Relaxed surfaces of Re3B4 (P63/mmc)

Miller indices refer to the conventional cell with roughly a = 2.9 Å, c = 18.6 Å. A slab's termination, or an adsorbate's site, needn't be the most stable one. Unless it was free, the lattice is the bulk crystal's, which may come from another functional.

A (10-10) slab (40 B and 30 Re atoms), relaxed in r2SCAN:
70
Lattice="2.9366 0 0 0 18.516 0 0 0 27.2358" pbc="T T F"
Re 0 4.629 7.624
B 1.468 3.065 7.776
B 1.468 6.193 7.776
B 1.468 0.384 8.252
B 1.468 8.874 8.252
Re 1.468 11.068 8.383
Re 1.468 16.706 8.383
B 0 12.622 8.633
B 0 15.152 8.633
Re 0 1.965 8.914
Re 0 7.293 8.914
B 0 9.495 8.908
B 0 18.279 8.908
Re 1.468 13.887 9.581
Re 1.468 4.629 9.829
Re 0 11.081 10.622
Re 0 16.693 10.622
B 0 0.368 10.682
B 0 3.256 10.679
B 0 6.002 10.679
B 0 8.89 10.682
B 1.468 12.471 11.418
B 1.468 15.303 11.418
Re 1.468 1.87 11.535
Re 1.468 7.388 11.535
B 1.468 9.576 11.513
B 1.468 18.198 11.513
Re 0 13.887 12.211
Re 0 4.629 12.5
B 1.468 0.342 13.197
B 1.468 8.916 13.197
Re 1.468 11.103 13.2
Re 1.468 16.671 13.2
B 1.468 3.234 13.261
B 1.468 6.024 13.261
Re 0 1.845 14.036
Re 0 7.413 14.036
B 0 9.6 14.039
B 0 12.492 13.975
B 0 15.282 13.975
B 0 18.174 14.039
Re 1.468 13.887 14.736
Re 1.468 4.629 15.024
B 0 0.318 15.722
B 0 8.94 15.722
Re 0 11.128 15.701
Re 0 16.646 15.701
B 0 3.213 15.818
B 0 6.045 15.818
Re 1.468 1.823 16.614
Re 1.468 7.435 16.614
B 1.468 9.626 16.554
B 1.468 12.514 16.557
B 1.468 15.26 16.557
B 1.468 18.148 16.554
Re 0 13.887 17.407
Re 0 4.629 17.655
B 1.468 0.237 18.328
B 1.468 9.021 18.328
Re 1.468 11.223 18.322
Re 1.468 16.551 18.322
B 1.468 3.364 18.603
B 1.468 5.894 18.603
Re 0 1.81 18.853
Re 0 7.448 18.853
B 0 9.642 18.984
B 0 18.132 18.984
B 0 12.323 19.459
B 0 15.451 19.459
Re 1.468 13.887 19.612

A (10-10) slab (40 B and 30 Re atoms), relaxed in r2SCAN with the first 22 atoms held:
70
Lattice="2.9366 0 0 0 18.516 0 0 0 26.3881" pbc="T T F"
Re 1.468 1.847 11.499
Re 1.468 7.411 11.499
B 1.468 9.593 11.499
B 1.468 12.486 11.499
B 1.468 15.288 11.499
B 1.468 18.181 11.499
Re 0 4.629 12.346
Re 0 13.887 12.346
B 1.468 0.335 13.194
B 1.468 3.228 13.194
B 1.468 6.03 13.194
B 1.468 8.923 13.194
Re 1.468 11.105 13.194
Re 1.468 16.669 13.194
Re 0 1.847 14.042
Re 0 7.411 14.042
B 0 9.593 14.042
B 0 12.486 14.042
B 0 15.288 14.042
B 0 18.181 14.042
Re 1.468 4.629 14.889
Re 1.468 13.887 14.889
Re 0 13.887 7.481
Re 0 4.629 7.559
B 1.468 3.072 7.753
B 1.468 6.186 7.753
B 1.468 0.35 8.238
B 1.468 8.908 8.238
Re 1.468 11.057 8.173
Re 1.468 16.717 8.173
Re 0 1.939 8.86
Re 0 7.319 8.86
B 0 9.559 8.902
B 0 12.462 8.9
B 0 15.312 8.9
B 0 18.215 8.902
Re 1.468 4.629 9.76
Re 1.468 13.887 9.867
B 0 0.335 10.648
B 0 3.222 10.604
B 0 6.036 10.604
B 0 8.923 10.648
Re 0 11.102 10.625
Re 0 16.672 10.625
B 0 0.315 15.729
B 0 8.943 15.729
Re 0 11.143 15.733
Re 0 16.631 15.733
B 0 3.228 15.775
B 0 6.03 15.775
B 1.468 9.624 16.54
B 1.468 18.15 16.54
Re 1.468 1.82 16.598
Re 1.468 7.438 16.598
B 1.468 12.589 16.642
B 1.468 15.185 16.642
Re 0 4.629 17.582
Re 0 13.887 17.759
Re 1.468 11.22 18.276
Re 1.468 16.554 18.276
B 1.468 0.252 18.359
B 1.468 9.006 18.359
B 1.468 3.397 18.56
B 1.468 5.861 18.56
Re 0 1.85 18.837
Re 0 7.408 18.837
B 0 9.608 18.96
B 0 18.166 18.96
B 0 12.418 19.242
B 0 15.356 19.242

A (10-13) slab (40 B and 30 Re atoms), relaxed in r2SCAN with the first 26 atoms held:
70
Lattice="2.9366 0 0 1.4683 20.0263 0 0 0 25.7486" pbc="T T F"
Re 2.937 7.038 10.835
B 2.937 11.552 10.861
B 1.468 5.317 11.043
Re 1.468 9.933 11.111
B 1.468 1.377 11.253
B 1.468 15.169 11.434
B 2.937 14.226 11.963
B 1.468 7.992 12.145
Re 2.937 19.462 12.286
B 1.468 4.051 12.355
B 1.468 17.843 12.536
Re 2.937 2.331 12.562
Re 2.937 16.244 12.794
Re 2.937 12.182 12.954
Re 1.468 6.069 13.186
B 1.468 10.583 13.212
B 2.937 4.348 13.394
Re 2.937 8.964 13.462
B 2.937 0.408 13.604
B 2.937 14.2 13.786
B 1.468 13.257 14.314
B 2.937 7.023 14.496
Re 1.468 18.493 14.638
B 2.937 3.082 14.706
Re 1.468 1.362 14.914
B 2.937 16.874 14.888
B 2.937 16.391 7.475
B 1.468 19.835 7.514
Re 1.468 1.402 7.706
B 1.468 5.775 7.794
Re 2.937 4.178 7.918
B 1.468 12.883 8.065
Re 2.936 18.412 8.149
B 2.936 9.329 8.232
Re 2.937 14.384 8.221
B 1.468 9.97 8.514
B 2.937 6.208 8.582
Re 1.468 7.823 8.721
Re 2.936 11.517 8.793
B 2.936 2.351 8.93
B 2.937 16.311 9.209
B 1.468 15.305 9.644
Re 2.937 0.43 9.841
B 2.937 4.971 10.004
Re 1.468 3.295 10.244
B 2.937 18.886 10.174
Re 1.468 13.226 10.542
Re 1.468 17.265 10.511
Re 1.468 11.161 15.237
Re 1.468 15.2 15.207
Re 2.937 5.105 15.504
B 2.937 9.54 15.575
B 1.468 3.428 15.745
Re 1.468 7.97 15.907
B 1.468 13.121 16.105
B 2.937 12.115 16.54
B 1.468 6.048 16.819
Re 2.937 0.577 17.027
Re 2.937 16.909 16.955
B 1.468 2.192 17.167
B 1.468 18.456 17.235
Re 2.937 14.042 17.528
B 2.937 19.097 17.516
Re 2.937 10.014 17.6
B 1.468 15.543 17.683
Re 1.468 4.222 17.831
B 2.937 2.625 17.955
Re 2.937 6.997 18.042
B 1.469 8.591 18.235
B 2.937 12.035 18.274

A (10-11) slab (40 B and 30 Re atoms), relaxed in r2SCAN with the first 25 atoms held:
70
Lattice="2.9366 0 0 1.4683 18.6898 0 0 0 27.3882" pbc="T T F"
Re 1.468 10.194 11.542
Re 2.937 6.419 11.879
B 2.937 8.581 12.176
Re 1.468 3.548 12.34
Re 1.468 15.706 12.299
B 2.937 11.447 12.57
B 1.468 17.869 12.596
B 2.937 2.044 12.99
B 2.937 14.223 12.951
B 2.937 17.089 13.345
B 2.937 4.821 13.371
Re 1.468 0.561 13.642
Re 1.468 12.72 13.6
B 2.937 7.686 13.765
Re 2.937 9.848 14.061
Re 1.468 6.073 14.399
B 1.468 8.235 14.696
Re 2.937 15.36 14.819
Re 2.937 3.202 14.86
B 1.468 11.101 15.089
B 2.937 17.522 15.116
B 1.468 1.698 15.509
B 1.468 13.877 15.471
B 1.468 4.474 15.89
B 1.468 16.743 15.864
Re 1.468 16.417 7.496
B 2.937 2.646 7.567
Re 1.468 4.219 7.59
B 2.937 14.823 7.634
B 1.468 18.59 7.673
B 2.937 5.733 8.007
B 2.937 17.889 8.248
Re 1.468 1.39 8.528
Re 1.468 13.68 8.641
B 2.937 8.378 8.833
Re 2.937 10.492 9.175
Re 1.468 6.708 9.257
B 1.468 8.896 9.623
Re 2.937 16.108 9.743
Re 2.937 3.917 9.77
B 1.468 11.846 9.917
B 2.937 18.259 10.088
B 1.468 2.421 10.425
B 1.468 14.609 10.428
B 1.468 5.187 10.799
B 1.468 17.469 10.826
Re 2.937 0.936 11.137
Re 2.937 12.997 11.063
B 1.468 8.027 11.252
Re 2.937 12.394 16.122
Re 2.937 0.211 16.191
B 1.468 7.333 16.263
Re 1.468 9.497 16.56
Re 2.937 5.742 16.926
B 2.937 7.889 17.171
Re 1.468 14.893 17.391
Re 1.468 2.819 17.507
B 2.937 10.751 17.543
B 1.468 17.081 17.716
B 2.937 1.476 18.336
B 2.937 13.556 18.277
B 2.937 16.385 18.263
Re 2.937 18.59 18.411
B 2.937 3.919 18.634
Re 1.468 11.978 18.552
B 2.937 7.059 18.877
Re 1.468 5.415 19.146
Re 2.937 9.28 19.087
B 1.468 7.575 19.567
B 1.468 10.494 20.063

A (20-21) slab (72 B and 54 Re atoms), relaxed in r2SCAN with the first 49 atoms held:
126
Lattice="2.9366 0 0 1.4683 37.1192 0 0 0 26.8985" pbc="T T F"
Re 1.468 1.552 11.298
Re 2.937 16.397 11.468
B 2.937 18.575 11.617
Re 1.468 7.103 11.679
Re 1.468 32.153 11.7
B 1.468 9.28 11.829
B 2.937 21.46 11.816
B 1.468 12.166 12.027
B 2.937 24.256 12.008
B 1.468 14.962 12.219
B 2.937 27.142 12.206
Re 2.937 4.27 12.334
B 1.468 17.848 12.417
Re 2.937 29.319 12.355
Re 1.468 20.025 12.567
Re 2.937 34.87 12.736
Re 1.468 25.576 12.948
B 2.937 37.047 12.886
Re 2.937 13.506 12.969
B 1.468 2.814 13.084
B 1.468 27.753 13.097
B 1.468 5.609 13.276
B 1.468 30.639 13.296
B 1.468 8.495 13.474
B 1.468 33.434 13.488
Re 1.468 10.673 13.624
Re 2.937 22.742 13.603
B 1.468 36.32 13.686
Re 2.937 1.378 13.835
Re 1.468 16.223 14.005
Re 2.937 6.929 14.216
B 1.468 18.4 14.155
Re 2.937 31.978 14.237
B 2.937 9.106 14.366
B 1.468 21.286 14.353
B 1.468 24.082 14.545
B 2.937 11.992 14.564
B 1.468 26.968 14.743
B 2.937 14.788 14.756
Re 1.468 4.095 14.872
Re 1.468 29.145 14.892
B 2.937 17.673 14.954
Re 2.937 19.851 15.104
Re 1.468 34.696 15.274
B 1.468 36.873 15.423
Re 1.468 13.332 15.506
Re 2.937 25.401 15.485
B 2.937 2.639 15.621
B 2.937 27.579 15.635
B 1.469 3.041 7.633
Re 2.937 4.611 7.551
B 1.469 6.16 7.846
B 1.469 0.298 7.918
Re 2.937 35.234 7.889
B 1.469 33.649 8.134
B 1.469 8.831 8.524
B 1.469 36.756 8.536
Re 2.937 1.844 8.673
Re 1.469 11.014 8.846
B 1.469 21.498 8.936
Re 2.937 23.066 8.862
Re 2.938 7.202 9.052
B 2.937 9.399 9.22
B 2.938 12.542 9.23
Re 1.469 16.559 9.213
B 1.469 18.754 9.211
B 1.469 24.597 9.183
Re 2.937 32.573 9.218
B 2.938 15 9.401
Re 1.467 4.455 9.745
B 2.937 18.093 9.829
B 1.468 27.327 9.788
Re 2.937 20.299 9.97
Re 1.468 29.464 9.965
Re 1.469 35.087 10.151
B 2.937 0.13 10.349
Re 1.47 13.708 10.295
Re 2.937 25.68 10.34
B 2.936 3 10.5
B 2.937 27.903 10.536
B 2.936 5.785 10.693
B 2.937 30.864 10.658
B 2.937 8.659 10.949
B 2.937 33.654 10.927
Re 2.937 10.853 11.074
Re 1.467 22.91 11.077
B 2.937 36.511 11.143
B 2.936 5.426 15.848
B 2.936 30.452 15.868
B 2.936 8.313 15.992
Re 2.936 10.491 16.134
B 2.937 33.241 16.055
B 2.937 36.134 16.208
Re 1.466 22.554 16.287
Re 1.468 1.204 16.393
Re 2.936 15.921 16.605
Re 1.468 6.771 16.769
B 2.936 18.136 16.762
Re 1.468 31.777 16.812
B 1.468 8.933 16.858
B 1.468 11.813 17.048
B 2.935 21.25 17.17
B 2.935 23.722 17.334
B 2.936 26.847 17.336
B 1.468 17.483 17.362
Re 1.468 19.688 17.35
Re 2.936 29.049 17.524
Re 2.936 3.894 17.554
B 1.468 14.646 17.574
Re 1.467 25.242 17.736
Re 2.936 34.418 17.879
Re 2.936 13.102 17.986
B 2.936 36.619 18.019
B 1.468 27.409 18.053
B 1.467 2.607 18.463
Re 2.936 1.04 18.631
B 1.467 5.064 18.609
B 1.468 8.222 18.625
B 1.468 35.958 18.634
Re 1.468 10.451 18.68
B 1.468 30.101 18.717
B 1.468 33.221 18.927
Re 2.936 6.598 19.002
Re 2.936 31.648 19.01
B 2.936 8.786 19.271
B 2.936 11.729 19.586
